Relaxed structures from a DFT study of an adlayer of acac on Co/Si-terminated CoSi2(110)

They can include metastable forms and reference structures, such as a clean host or a free molecule. Learned potentials proposed many of the starting structures, and made any amorphous part.

A slab (C10Co40H14O4Si80), relaxed in rev-vdW-DF2 with the first 72 atoms held:
148
Lattice="13.1029 0 0 -4.3676 12.3535 0 0 0 27.5" pbc="T T F"
Co 0 0 6
Co 6.551 0 6
Si 2.184 0.772 6
Si 8.735 0.772 6
Si 0 2.316 6
Si 6.551 2.316 6
Co 2.184 3.088 6
Co 8.735 3.088 6
Si 4.368 3.861 6
Si 10.919 3.861 6
Si 2.184 5.405 6
Si 8.735 5.405 6
Co -2.184 6.177 6
Co 4.368 6.177 6
Si 0 6.949 6
Si 6.551 6.949 6
Si -2.184 8.493 6
Si 4.368 8.493 6
Co 0 9.265 6
Co 6.552 9.265 6
Si 2.184 10.037 6
Si 8.735 10.037 6
Si 0 11.581 6
Si 6.551 11.581 6
Co 3.276 0 7.891
Co 9.827 0 7.891
Si 5.46 0.772 7.891
Si 12.011 0.772 7.891
Si 3.276 2.316 7.891
Si 9.827 2.316 7.891
Co -1.092 3.088 7.891
Co 5.459 3.088 7.891
Si 1.092 3.861 7.891
Si 7.643 3.861 7.891
Si -1.092 5.405 7.891
Si 5.46 5.405 7.891
Co 1.092 6.177 7.891
Co 7.643 6.177 7.891
Si 3.276 6.949 7.891
Si 9.827 6.949 7.891
Si 1.092 8.493 7.891
Si 7.643 8.493 7.891
Co -3.276 9.265 7.891
Co 3.276 9.265 7.891
Si -1.092 10.037 7.891
Si 5.46 10.037 7.891
Si -3.276 11.581 7.891
Si 3.276 11.581 7.891
Co 0 0 9.783
Co 6.551 0 9.783
Si 2.184 0.772 9.783
Si 8.735 0.772 9.783
Si 0 2.316 9.783
Si 6.551 2.316 9.783
Co 2.184 3.088 9.783
Co 8.735 3.088 9.783
Si 4.368 3.861 9.783
Si 10.919 3.861 9.783
Si 2.184 5.405 9.783
Si 8.735 5.405 9.783
Co -2.184 6.177 9.783
Co 4.368 6.177 9.783
Si 0 6.949 9.783
Si 6.551 6.949 9.783
Si -2.184 8.493 9.783
Si 4.368 8.493 9.783
Co 0 9.265 9.783
Co 6.552 9.265 9.783
Si 2.184 10.037 9.783
Si 8.735 10.037 9.783
Si 0 11.581 9.783
Si 6.551 11.581 9.783
Co 3.267 0.027 11.572
Si 3.31 2.32 11.626
Co 5.473 3.049 11.599
Co 7.616 6.157 11.618
Si 7.647 8.445 11.643
Si 1.146 8.544 11.637
Co 3.309 9.217 11.595
Si 5.431 10.028 11.632
Si -1.088 10.114 11.644
Si 5.46 0.733 11.685
Si 12.026 0.795 11.716
Si 9.814 2.311 11.681
Si 1.111 3.923 11.67
Si 7.628 3.855 11.655
Si 5.434 5.346 11.683
Si 3.254 6.896 11.706
Si 9.799 6.954 11.675
Si 3.269 11.53 11.676
Si -3.278 11.613 11.709
Co -1.11 3.151 11.761
Si -1.161 5.501 11.799
Co 1.008 6.239 11.765
Co -3.251 9.268 11.76
Co 5.471 12.351 11.781
Si 0.22 2.332 13.403
Co 6.424 9.141 13.4
Co 0.26 9.671 13.423
Si 8.547 10.013 13.42
Si 8.537 0.781 13.505
Si 2.265 0.851 13.521
Co 8.648 3.071 13.487
Co 2.38 3.151 13.475
Si 10.787 3.973 13.522
Si 8.695 5.416 13.539
Si -0.052 7.376 13.495
Co 0.09 0.107 13.628
Si 6.487 2.184 13.567
Si 1.97 5.389 13.647
Co 4.249 5.913 13.556
Co 10.827 6.406 13.644
Si 6.447 6.811 13.553
Si 4.309 8.273 13.571
Si 6.619 11.476 13.571
Co 2.07 12.138 13.556
Si 4.595 3.65 13.691
Si -1.974 8.869 13.654
Si 2.502 9.889 13.652
Si -0.187 11.857 13.677
O 11.544 4.031 15.067
O 1.084 5.492 15.084
O -2.49 9.573 15.114
C 9.223 9.975 15.225
C 0.269 6.657 15.256
O 6.664 11.69 15.282
C -3.975 11.465 15.503
C 11.127 5.251 15.596
C -1.19 6.4 15.579
C 7.939 12.233 15.56
H 8.54 8.055 15.944
H 1.926 7.821 16.013
H -3.108 11.891 16.021
H 11.498 1.82 16.066
H 9.193 4.473 16.191
H -1.62 7.217 16.17
C 0.898 7.564 16.305
C 8.534 9.11 16.266
H 0.326 8.497 16.421
H 7.489 9.424 16.404
C 12.202 1.077 16.461
H 0.075 1.556 16.616
C 10.002 5.105 16.586
H 9.591 6.077 16.888
H 9.062 9.197 17.231
H 0.927 7.038 17.276
H 11.817 0.732 17.439
H 10.411 4.602 17.48

A slab (C15Co40H21O6Si80), relaxed in rev-vdW-DF2 with the first 72 atoms held:
162
Lattice="13.1029 0 0 -4.3676 12.3535 0 0 0 27.5" pbc="T T F"
Co 0 0 6
Co 6.551 0 6
Si 2.184 0.772 6
Si 8.735 0.772 6
Si 0 2.316 6
Si 6.551 2.316 6
Co 2.184 3.088 6
Co 8.735 3.088 6
Si 4.368 3.861 6
Si 10.919 3.861 6
Si 2.184 5.405 6
Si 8.735 5.405 6
Co -2.184 6.177 6
Co 4.368 6.177 6
Si 0 6.949 6
Si 6.551 6.949 6
Si -2.184 8.493 6
Si 4.368 8.493 6
Co 0 9.265 6
Co 6.552 9.265 6
Si 2.184 10.037 6
Si 8.735 10.037 6
Si 0 11.581 6
Si 6.551 11.581 6
Co 3.276 0 7.891
Co 9.827 0 7.891
Si 5.46 0.772 7.891
Si 12.011 0.772 7.891
Si 3.276 2.316 7.891
Si 9.827 2.316 7.891
Co -1.092 3.088 7.891
Co 5.459 3.088 7.891
Si 1.092 3.861 7.891
Si 7.643 3.861 7.891
Si -1.092 5.405 7.891
Si 5.46 5.405 7.891
Co 1.092 6.177 7.891
Co 7.643 6.177 7.891
Si 3.276 6.949 7.891
Si 9.827 6.949 7.891
Si 1.092 8.493 7.891
Si 7.643 8.493 7.891
Co -3.276 9.265 7.891
Co 3.276 9.265 7.891
Si -1.092 10.037 7.891
Si 5.46 10.037 7.891
Si -3.276 11.581 7.891
Si 3.276 11.581 7.891
Co 0 0 9.783
Co 6.551 0 9.783
Si 2.184 0.772 9.783
Si 8.735 0.772 9.783
Si 0 2.316 9.783
Si 6.551 2.316 9.783
Co 2.184 3.088 9.783
Co 8.735 3.088 9.783
Si 4.368 3.861 9.783
Si 10.919 3.861 9.783
Si 2.184 5.405 9.783
Si 8.735 5.405 9.783
Co -2.184 6.177 9.783
Co 4.368 6.177 9.783
Si 0 6.949 9.783
Si 6.551 6.949 9.783
Si -2.184 8.493 9.783
Si 4.368 8.493 9.783
Co 0 9.265 9.783
Co 6.552 9.265 9.783
Si 2.184 10.037 9.783
Si 8.735 10.037 9.783
Si 0 11.581 9.783
Si 6.551 11.581 9.783
Co 3.287 0.006 11.619
Si 5.428 0.804 11.598
Co 5.451 3.079 11.611
Si -1.054 5.362 11.583
Si 5.48 5.359 11.604
Si 9.793 6.976 11.623
Si -3.215 11.584 11.589
Co 9.827 0.018 11.736
Si 12.024 0.769 11.675
Si 3.257 2.302 11.673
Co 11.99 3.07 11.716
Si 1.075 3.814 11.677
Si 7.643 3.863 11.715
Co 1.078 6.192 11.719
Co 7.639 6.194 11.739
Si 3.257 6.949 11.651
Co 3.282 9.267 11.742
Co 9.813 9.278 11.726
Si 5.457 10.019 11.696
Si -1.047 10.067 11.691
Si 3.281 11.599 11.659
Si 9.788 2.363 11.776
Si 1.084 8.546 11.765
Si 7.589 8.51 11.758
Co -2.082 6.263 13.339
Co 6.476 0.168 13.415
Si 10.849 4.044 13.443
Si 2.221 5.201 13.41
Co 4.303 5.973 13.383
Si -2.027 8.49 13.396
Si 6.7 11.483 13.407
Co -4.255 12.244 13.412
Si 8.652 0.846 13.491
Co 2.147 2.965 13.54
Si 6.335 6.899 13.48
Si 0.036 7.022 13.522
Si 2.156 10.272 13.454
Si 2.224 0.677 13.623
Si -0.051 2.182 13.577
Si 6.514 2.436 13.586
Si 4.347 3.707 13.584
Si 8.831 5.548 13.608
Si 4.264 8.289 13.597
Si 8.734 10.001 13.576
Si -0.024 11.697 13.585
Co 8.669 3.195 13.67
Co 6.461 9.26 13.658
Co -0.014 9.391 13.689
O 12.098 2.198 14.996
O 3.349 8.376 15.035
O 9.358 0.784 15.065
O 8.499 6.39 15.06
O 0.649 7.008 15.123
C 11.29 3.36 15.202
C 7.12 6.754 15.242
O 8.937 9.35 15.152
C 2.576 9.564 15.222
C 9.004 2.022 15.606
C 9.844 3.13 15.585
C 6.84 8.197 15.611
C 0.268 8.264 15.603
C 7.635 9.335 15.646
C 1.126 9.361 15.595
H -0.126 4.56 15.845
H 4.271 10.758 15.83
H 6.541 4.77 15.862
H -1.736 7.631 16.139
H 7.013 1.403 16.195
H 9.457 3.965 16.181
C -1.129 4.284 16.201
C 6.471 5.803 16.237
H 5.908 8.298 16.177
H 0.738 10.207 16.171
C 3.281 10.475 16.213
H 7.655 11.436 16.183
H -1.708 5.207 16.351
H 5.406 6.039 16.384
H 2.71 11.399 16.384
C 7.887 1.928 16.61
C -0.899 8.212 16.555
C 7.355 10.464 16.601
H -1.266 9.218 16.8
H 6.296 10.506 16.887
H 7.574 2.918 16.966
H -1.029 3.764 17.17
H 6.991 5.874 17.21
H 3.4 9.946 17.176
H 8.254 1.342 17.472
H -0.565 7.714 17.482
H 7.96 10.29 17.509

A slab (C15Co40H21O6Si80), relaxed in rev-vdW-DF2 with the first 72 atoms held:
162
Lattice="13.1029 0 0 -4.3676 12.3535 0 0 0 27.5" pbc="T T F"
Co 0 0 6
Co 6.551 0 6
Si 2.184 0.772 6
Si 8.735 0.772 6
Si 0 2.316 6
Si 6.551 2.316 6
Co 2.184 3.088 6
Co 8.735 3.088 6
Si 4.368 3.861 6
Si 10.919 3.861 6
Si 2.184 5.405 6
Si 8.735 5.405 6
Co -2.184 6.177 6
Co 4.368 6.177 6
Si 0 6.949 6
Si 6.551 6.949 6
Si -2.184 8.493 6
Si 4.368 8.493 6
Co 0 9.265 6
Co 6.552 9.265 6
Si 2.184 10.037 6
Si 8.735 10.037 6
Si 0 11.581 6
Si 6.551 11.581 6
Co 3.276 0 7.891
Co 9.827 0 7.891
Si 5.46 0.772 7.891
Si 12.011 0.772 7.891
Si 3.276 2.316 7.891
Si 9.827 2.316 7.891
Co -1.092 3.088 7.891
Co 5.459 3.088 7.891
Si 1.092 3.861 7.891
Si 7.643 3.861 7.891
Si -1.092 5.405 7.891
Si 5.46 5.405 7.891
Co 1.092 6.177 7.891
Co 7.643 6.177 7.891
Si 3.276 6.949 7.891
Si 9.827 6.949 7.891
Si 1.092 8.493 7.891
Si 7.643 8.493 7.891
Co -3.276 9.265 7.891
Co 3.276 9.265 7.891
Si -1.092 10.037 7.891
Si 5.46 10.037 7.891
Si -3.276 11.581 7.891
Si 3.276 11.581 7.891
Co 0 0 9.783
Co 6.551 0 9.783
Si 2.184 0.772 9.783
Si 8.735 0.772 9.783
Si 0 2.316 9.783
Si 6.551 2.316 9.783
Co 2.184 3.088 9.783
Co 8.735 3.088 9.783
Si 4.368 3.861 9.783
Si 10.919 3.861 9.783
Si 2.184 5.405 9.783
Si 8.735 5.405 9.783
Co -2.184 6.177 9.783
Co 4.368 6.177 9.783
Si 0 6.949 9.783
Si 6.551 6.949 9.783
Si -2.184 8.493 9.783
Si 4.368 8.493 9.783
Co 0 9.265 9.783
Co 6.552 9.265 9.783
Si 2.184 10.037 9.783
Si 8.735 10.037 9.783
Si 0 11.581 9.783
Si 6.551 11.581 9.783
Co 3.266 0.004 11.56
Si 3.281 2.283 11.617
Si 9.83 2.277 11.589
Si 1.058 3.903 11.636
Si 1.157 8.526 11.622
Si 7.686 8.463 11.62
Co 3.297 9.256 11.585
Si -1.072 10.096 11.648
Si 5.411 10.052 11.591
Si 5.439 0.749 11.694
Si 12.017 0.76 11.695
Co 5.458 3.077 11.712
Co 11.959 3.143 11.709
Si 7.636 3.83 11.676
Co 7.641 6.151 11.735
Si 3.277 6.927 11.723
Si 9.857 6.971 11.676
Co -3.226 9.262 11.745
Si -3.282 11.594 11.709
Si 3.265 11.566 11.678
Co 9.83 0.001 11.804
Si 5.409 5.386 11.755
Si -1.119 5.486 11.758
Co 1.06 6.216 11.767
Co 6.454 9.248 13.347
Si -0.01 2.253 13.383
Co 2.08 2.946 13.397
Co 8.844 3.006 13.424
Si 8.924 5.303 13.392
Co 0.291 9.641 13.416
Si 8.578 10.02 13.396
Si 2.239 0.711 13.501
Si 6.614 2.274 13.545
Si 4.153 3.799 13.453
Si 6.463 6.963 13.482
Si 0.042 7.355 13.513
Si 4.34 8.414 13.54
Co 2.072 12.161 13.547
Si 8.536 0.745 13.592
Si 10.928 3.93 13.574
Si 2.043 5.241 13.619
Co -2.164 6.368 13.638
Si -1.939 8.813 13.638
Si 6.616 11.53 13.611
Co 0.057 0.068 13.666
Co 4.258 6.121 13.658
Si 2.518 9.93 13.684
Si -0.161 11.826 13.653
O 6.314 3.133 14.991
O 6.756 6.299 15.043
O 11.63 4.023 15.139
O 1.18 5.408 15.079
O -2.47 9.522 15.095
C 4.959 3.562 15.191
C 9.249 9.932 15.207
C 0.403 6.6 15.254
O 6.676 11.617 15.334
C 4.714 5.022 15.546
C -3.947 11.421 15.499
C 11.215 5.269 15.607
C 5.462 6.199 15.57
C -1.068 6.393 15.575
C 7.958 12.185 15.574
H 4.362 1.604 15.883
H 8.532 8.015 15.92
H 2.081 7.754 15.96
H -3.079 11.84 16.02
H 11.49 1.742 16.15
H 3.798 5.112 16.142
H -1.479 7.24 16.136
C 4.293 2.65 16.213
H 9.248 4.548 16.178
H 5.367 8.278 16.187
C 8.552 9.067 16.242
H 3.229 2.902 16.343
C 1.068 7.487 16.296
H 0.505 8.421 16.447
H 7.518 9.407 16.393
C 12.228 1.011 16.503
H 0.095 1.514 16.621
C 10.06 5.178 16.571
C 5.166 7.272 16.584
H 9.658 6.169 16.82
H 4.127 7.226 16.934
H 4.807 2.749 17.185
H 9.092 9.14 17.204
H 1.134 6.948 17.258
H 5.836 7.115 17.448
H 11.896 0.641 17.491
H 10.433 4.705 17.496

A slab (C15Co40H21O6Si80), relaxed in rev-vdW-DF2 with the first 72 atoms held:
162
Lattice="13.1029 0 0 -4.3676 12.3535 0 0 0 27.5" pbc="T T F"
Co 0 0 6
Co 6.551 0 6
Si 2.184 0.772 6
Si 8.735 0.772 6
Si 0 2.316 6
Si 6.551 2.316 6
Co 2.184 3.088 6
Co 8.735 3.088 6
Si 4.368 3.861 6
Si 10.919 3.861 6
Si 2.184 5.405 6
Si 8.735 5.405 6
Co -2.184 6.177 6
Co 4.368 6.177 6
Si 0 6.949 6
Si 6.551 6.949 6
Si -2.184 8.493 6
Si 4.368 8.493 6
Co 0 9.265 6
Co 6.552 9.265 6
Si 2.184 10.037 6
Si 8.735 10.037 6
Si 0 11.581 6
Si 6.551 11.581 6
Co 3.276 0 7.891
Co 9.827 0 7.891
Si 5.46 0.772 7.891
Si 12.011 0.772 7.891
Si 3.276 2.316 7.891
Si 9.827 2.316 7.891
Co -1.092 3.088 7.891
Co 5.459 3.088 7.891
Si 1.092 3.861 7.891
Si 7.643 3.861 7.891
Si -1.092 5.405 7.891
Si 5.46 5.405 7.891
Co 1.092 6.177 7.891
Co 7.643 6.177 7.891
Si 3.276 6.949 7.891
Si 9.827 6.949 7.891
Si 1.092 8.493 7.891
Si 7.643 8.493 7.891
Co -3.276 9.265 7.891
Co 3.276 9.265 7.891
Si -1.092 10.037 7.891
Si 5.46 10.037 7.891
Si -3.276 11.581 7.891
Si 3.276 11.581 7.891
Co 0 0 9.783
Co 6.551 0 9.783
Si 2.184 0.772 9.783
Si 8.735 0.772 9.783
Si 0 2.316 9.783
Si 6.551 2.316 9.783
Co 2.184 3.088 9.783
Co 8.735 3.088 9.783
Si 4.368 3.861 9.783
Si 10.919 3.861 9.783
Si 2.184 5.405 9.783
Si 8.735 5.405 9.783
Co -2.184 6.177 9.783
Co 4.368 6.177 9.783
Si 0 6.949 9.783
Si 6.551 6.949 9.783
Si -2.184 8.493 9.783
Si 4.368 8.493 9.783
Co 0 9.265 9.783
Co 6.552 9.265 9.783
Si 2.184 10.037 9.783
Si 8.735 10.037 9.783
Si 0 11.581 9.783
Si 6.551 11.581 9.783
Co 3.267 0.005 11.561
Si 3.281 2.283 11.617
Si 9.83 2.277 11.588
Si 1.058 3.903 11.636
Si 1.158 8.525 11.621
Si 7.687 8.463 11.621
Co 3.298 9.257 11.586
Si -1.071 10.096 11.647
Si 5.411 10.053 11.591
Si 5.44 0.75 11.695
Si 12.018 0.761 11.696
Co 5.458 3.078 11.713
Co 11.958 3.145 11.709
Si 7.636 3.83 11.676
Co 7.641 6.152 11.735
Si 3.278 6.927 11.724
Si 9.857 6.971 11.676
Co -3.226 9.263 11.745
Si -3.281 11.595 11.708
Si 3.266 11.567 11.677
Co 9.831 0.001 11.805
Si 5.409 5.387 11.755
Si -1.119 5.487 11.758
Co 1.061 6.216 11.767
Co 6.454 9.251 13.347
Si -0.011 2.255 13.382
Co 2.079 2.945 13.398
Co 8.845 3.007 13.424
Si 8.924 5.304 13.393
Co 0.292 9.64 13.415
Si 8.579 10.022 13.396
Si 2.244 0.711 13.503
Si 6.615 2.275 13.545
Si 4.152 3.8 13.454
Si 6.463 6.965 13.48
Si 0.042 7.355 13.512
Si 4.341 8.415 13.542
Co 2.074 12.161 13.547
Si 8.537 0.746 13.592
Si 10.928 3.931 13.575
Si 2.044 5.242 13.619
Co -2.165 6.369 13.638
Si -1.938 8.813 13.637
Si 6.618 11.532 13.612
Co 0.061 0.07 13.666
Co 4.259 6.122 13.658
Si 2.52 9.93 13.684
Si -0.159 11.825 13.652
O 6.315 3.134 14.991
O 6.758 6.302 15.042
O 11.631 4.024 15.141
O 1.181 5.409 15.079
O -2.468 9.523 15.093
C 4.96 3.564 15.192
C 9.252 9.934 15.206
C 0.404 6.601 15.253
O 6.683 11.627 15.335
C 4.716 5.025 15.546
C -3.942 11.423 15.498
C 11.216 5.27 15.609
C 5.465 6.202 15.569
C -1.067 6.394 15.575
C 7.966 12.191 15.574
H 4.364 1.607 15.889
H 8.533 8.017 15.915
H 2.08 7.758 15.957
H -3.073 11.838 16.021
H 11.507 1.753 16.145
H 3.8 5.116 16.142
H -1.478 7.241 16.135
C 4.294 2.655 16.216
H 9.249 4.552 16.181
H 5.371 8.281 16.186
C 8.556 9.068 16.24
H 3.229 2.905 16.342
C 1.068 7.489 16.294
H 0.503 8.421 16.446
H 7.522 9.409 16.394
C 12.239 1.018 16.502
H 0.109 1.516 16.622
C 10.062 5.181 16.573
C 5.168 7.274 16.583
H 9.662 6.172 16.823
H 4.128 7.229 16.932
H 4.806 2.757 17.189
H 9.097 9.138 17.201
H 1.136 6.95 17.256
H 5.837 7.117 17.448
H 11.902 0.652 17.489
H 10.435 4.707 17.498

A slab (C15Co40H21O6Si80), relaxed in rev-vdW-DF2 with the first 72 atoms held:
162
Lattice="13.1029 0 0 -4.3676 12.3535 0 0 0 27.5" pbc="T T F"
Co 0 0 6
Co 6.551 0 6
Si 2.184 0.772 6
Si 8.735 0.772 6
Si 0 2.316 6
Si 6.551 2.316 6
Co 2.184 3.088 6
Co 8.735 3.088 6
Si 4.368 3.861 6
Si 10.919 3.861 6
Si 2.184 5.405 6
Si 8.735 5.405 6
Co -2.184 6.177 6
Co 4.368 6.177 6
Si 0 6.949 6
Si 6.551 6.949 6
Si -2.184 8.493 6
Si 4.368 8.493 6
Co 0 9.265 6
Co 6.552 9.265 6
Si 2.184 10.037 6
Si 8.735 10.037 6
Si 0 11.581 6
Si 6.551 11.581 6
Co 3.276 0 7.891
Co 9.827 0 7.891
Si 5.46 0.772 7.891
Si 12.011 0.772 7.891
Si 3.276 2.316 7.891
Si 9.827 2.316 7.891
Co -1.092 3.088 7.891
Co 5.459 3.088 7.891
Si 1.092 3.861 7.891
Si 7.643 3.861 7.891
Si -1.092 5.405 7.891
Si 5.46 5.405 7.891
Co 1.092 6.177 7.891
Co 7.643 6.177 7.891
Si 3.276 6.949 7.891
Si 9.827 6.949 7.891
Si 1.092 8.493 7.891
Si 7.643 8.493 7.891
Co -3.276 9.265 7.891
Co 3.276 9.265 7.891
Si -1.092 10.037 7.891
Si 5.46 10.037 7.891
Si -3.276 11.581 7.891
Si 3.276 11.581 7.891
Co 0 0 9.783
Co 6.551 0 9.783
Si 2.184 0.772 9.783
Si 8.735 0.772 9.783
Si 0 2.316 9.783
Si 6.551 2.316 9.783
Co 2.184 3.088 9.783
Co 8.735 3.088 9.783
Si 4.368 3.861 9.783
Si 10.919 3.861 9.783
Si 2.184 5.405 9.783
Si 8.735 5.405 9.783
Co -2.184 6.177 9.783
Co 4.368 6.177 9.783
Si 0 6.949 9.783
Si 6.551 6.949 9.783
Si -2.184 8.493 9.783
Si 4.368 8.493 9.783
Co 0 9.265 9.783
Co 6.552 9.265 9.783
Si 2.184 10.037 9.783
Si 8.735 10.037 9.783
Si 0 11.581 9.783
Si 6.551 11.581 9.783
Si 9.733 6.952 11.528
Co 3.254 0.006 11.55
Si 9.861 2.294 11.586
Si 7.645 3.894 11.636
Co 7.609 6.154 11.6
Si 7.643 8.451 11.633
Co 3.302 9.252 11.563
Si 5.437 0.744 11.712
Si 12.018 0.774 11.701
Si 3.289 2.307 11.662
Co 5.46 3.081 11.742
Si 1.076 3.906 11.662
Si 5.442 5.383 11.677
Si -1.09 5.542 11.742
Si 3.286 6.939 11.705
Si 1.146 8.514 11.667
Si 5.435 10.028 11.656
Si -1.063 10.086 11.662
Si -3.29 11.562 11.723
Si 3.245 11.555 11.727
Co 11.955 3.179 11.757
Co 1.089 6.213 11.774
Co -3.206 9.205 11.82
Co 9.819 0.004 11.879
Si 0.026 2.254 13.401
Si 6.717 2.288 13.407
Co 2.121 2.997 13.431
Co 8.867 3.118 13.365
Co -2.326 6.622 13.383
Co 6.481 9.139 13.411
Si 2.208 0.737 13.504
Si 10.904 4.245 13.535
Co 4.377 6.095 13.522
Si 4.338 8.403 13.548
Co 0.285 9.624 13.456
Si 8.593 9.954 13.47
Si 8.574 0.779 13.605
Si 2.185 5.298 13.608
Si 8.753 5.48 13.564
Si 6.568 6.829 13.568
Si -0.034 7.266 13.572
Si 2.504 9.926 13.611
Si 6.625 11.437 13.596
Si -0.217 11.788 13.612
Co 0.033 0.044 13.651
Si 4.288 3.751 13.669
Si -1.875 8.911 13.746
Co 2.015 12.147 13.667
O -1.362 4.101 15.023
O 4.727 2.936 15.099
O 1.414 5.459 15.099
C 6.062 2.391 15.211
O -2.425 9.634 15.179
O 8.497 0.619 15.312
C 0.523 6.569 15.338
C 9.273 9.973 15.282
O 6.654 11.536 15.312
C 6.044 0.896 15.494
C -3.98 11.464 15.53
C 7.212 0.088 15.588
C 7.896 12.176 15.557
H 2.209 7.899 15.691
H 5.166 0.538 16.043
H 11.324 1.711 16.02
H 6.873 4.243 15.979
C -1.527 5.083 15.981
H 8.695 8.037 16.043
H -3.136 11.932 16.049
C -0.725 6.167 16.079
C 1.273 7.599 16.182
C 6.82 3.181 16.266
H 0.658 8.5 16.343
C 8.622 9.096 16.336
H 3.667 10.568 16.285
C 12.08 1.031 16.435
H 7.84 2.79 16.39
H 9.512 4.658 16.386
H 7.561 9.357 16.457
H -0.082 1.58 16.575
C 2.927 11.321 16.589
H 1.95 10.839 16.732
C 10.459 4.797 16.935
H -1.009 6.866 16.87
H 6.287 3.104 17.229
H 1.517 7.153 17.162
H 9.137 9.235 17.303
H 11.716 0.683 17.419
H 10.66 3.856 17.475
H 3.256 11.746 17.555
H 10.333 5.606 17.666

A slab (C20Co40H28O8Si80), relaxed in rev-vdW-DF2 with the first 72 atoms held:
176
Lattice="13.1029 0 0 -4.3676 12.3535 0 0 0 27.5" pbc="T T F"
Co 0 0 6
Co 6.551 0 6
Si 2.184 0.772 6
Si 8.735 0.772 6
Si 0 2.316 6
Si 6.551 2.316 6
Co 2.184 3.088 6
Co 8.735 3.088 6
Si 4.368 3.861 6
Si 10.919 3.861 6
Si 2.184 5.405 6
Si 8.735 5.405 6
Co -2.184 6.177 6
Co 4.368 6.177 6
Si 0 6.949 6
Si 6.551 6.949 6
Si -2.184 8.493 6
Si 4.368 8.493 6
Co 0 9.265 6
Co 6.552 9.265 6
Si 2.184 10.037 6
Si 8.735 10.037 6
Si 0 11.581 6
Si 6.551 11.581 6
Co 3.276 0 7.891
Co 9.827 0 7.891
Si 5.46 0.772 7.891
Si 12.011 0.772 7.891
Si 3.276 2.316 7.891
Si 9.827 2.316 7.891
Co -1.092 3.088 7.891
Co 5.459 3.088 7.891
Si 1.092 3.861 7.891
Si 7.643 3.861 7.891
Si -1.092 5.405 7.891
Si 5.46 5.405 7.891
Co 1.092 6.177 7.891
Co 7.643 6.177 7.891
Si 3.276 6.949 7.891
Si 9.827 6.949 7.891
Si 1.092 8.493 7.891
Si 7.643 8.493 7.891
Co -3.276 9.265 7.891
Co 3.276 9.265 7.891
Si -1.092 10.037 7.891
Si 5.46 10.037 7.891
Si -3.276 11.581 7.891
Si 3.276 11.581 7.891
Co 0 0 9.783
Co 6.551 0 9.783
Si 2.184 0.772 9.783
Si 8.735 0.772 9.783
Si 0 2.316 9.783
Si 6.551 2.316 9.783
Co 2.184 3.088 9.783
Co 8.735 3.088 9.783
Si 4.368 3.861 9.783
Si 10.919 3.861 9.783
Si 2.184 5.405 9.783
Si 8.735 5.405 9.783
Co -2.184 6.177 9.783
Co 4.368 6.177 9.783
Si 0 6.949 9.783
Si 6.551 6.949 9.783
Si -2.184 8.493 9.783
Si 4.368 8.493 9.783
Co 0 9.265 9.783
Co 6.552 9.265 9.783
Si 2.184 10.037 9.783
Si 8.735 10.037 9.783
Si 0 11.581 9.783
Si 6.551 11.581 9.783
Si 5.431 0.804 11.617
Si 11.972 0.788 11.617
Si -1.052 5.366 11.578
Si 5.509 5.38 11.578
Si 3.237 6.965 11.617
Si 9.799 6.98 11.617
Si 3.316 11.543 11.578
Si -3.226 11.556 11.578
Co 3.288 0.011 11.727
Co 9.816 0.021 11.716
Co 5.435 3.092 11.716
Co 12.004 3.073 11.727
Si 1.079 3.824 11.685
Si 7.674 3.885 11.685
Co 1.081 6.198 11.716
Co 7.656 6.188 11.727
Co 3.269 9.25 11.727
Co 9.803 9.268 11.716
Si 5.447 10 11.685
Si -1.062 10.062 11.685
Si 3.21 2.316 11.752
Si 9.805 2.378 11.752
Si 7.578 8.493 11.752
Si 1.07 8.555 11.752
Co 6.663 0.109 13.326
Co 4.302 6.035 13.326
Co -2.072 6.285 13.326
Co 8.67 12.212 13.326
Si 6.702 2.34 13.424
Si 2.212 5.254 13.424
Si -2.033 8.517 13.424
Si 6.579 11.431 13.424
Si 1.977 0.718 13.455
Si 8.77 0.856 13.525
Si 4.299 3.799 13.525
Si 10.901 4.073 13.455
Si 6.344 6.895 13.455
Si 0.035 7.034 13.525
Si 8.666 9.976 13.526
Si 2.165 10.25 13.455
Si -0.115 2.146 13.605
Si 8.858 5.569 13.604
Si 4.252 8.322 13.605
Si 0.123 11.747 13.604
Co 2.048 3.049 13.663
Co 8.727 3.228 13.663
Co 6.417 9.225 13.663
Co -0.008 9.405 13.663
O 4.137 0.239 15.054
O 9.396 0.847 15.125
O 12.072 2.196 15.053
O 4.516 3.213 15.126
O 8.505 6.415 15.053
O 0.661 7.024 15.126
O 3.337 8.373 15.054
O 8.884 9.39 15.127
C 2.754 0.57 15.227
C 11.3 3.389 15.228
C 7.123 6.746 15.228
C 2.564 9.567 15.228
C 2.445 2.005 15.595
C 9.004 2.094 15.616
C 3.21 3.166 15.616
C 9.844 3.202 15.595
C 6.813 8.181 15.594
C 0.269 8.27 15.616
C 7.577 9.343 15.616
C 1.108 9.38 15.594
H -0.111 4.59 15.83
H 6.555 4.75 15.831
H 4.256 10.768 15.83
H -2.182 10.927 15.83
H 6.999 1.462 16.157
H 1.515 2.087 16.167
H 9.456 4.052 16.166
C -1.103 4.311 16.213
H 3.137 5.267 16.156
C 6.488 5.778 16.214
H -1.735 7.635 16.157
H 5.882 8.262 16.165
H 0.719 10.229 16.166
C 3.264 10.489 16.213
H 7.502 11.443 16.158
C -2.25 11.956 16.213
H -1.676 5.237 16.372
H 5.424 6.01 16.373
H 2.69 11.414 16.372
H -3.314 12.187 16.37
C 7.854 2.009 16.583
C 2.905 4.279 16.583
C -0.882 8.185 16.583
C 7.272 10.455 16.584
H 7.514 3.002 16.901
H 1.855 4.268 16.899
H -1.223 9.178 16.899
H 6.221 10.442 16.9
H -0.987 3.793 17.183
H 7.015 5.842 17.183
H 3.379 9.971 17.183
H -1.724 12.02 17.183
H 8.203 1.453 17.472
H 3.545 4.135 17.473
H -0.531 7.631 17.473
H 7.911 10.311 17.473
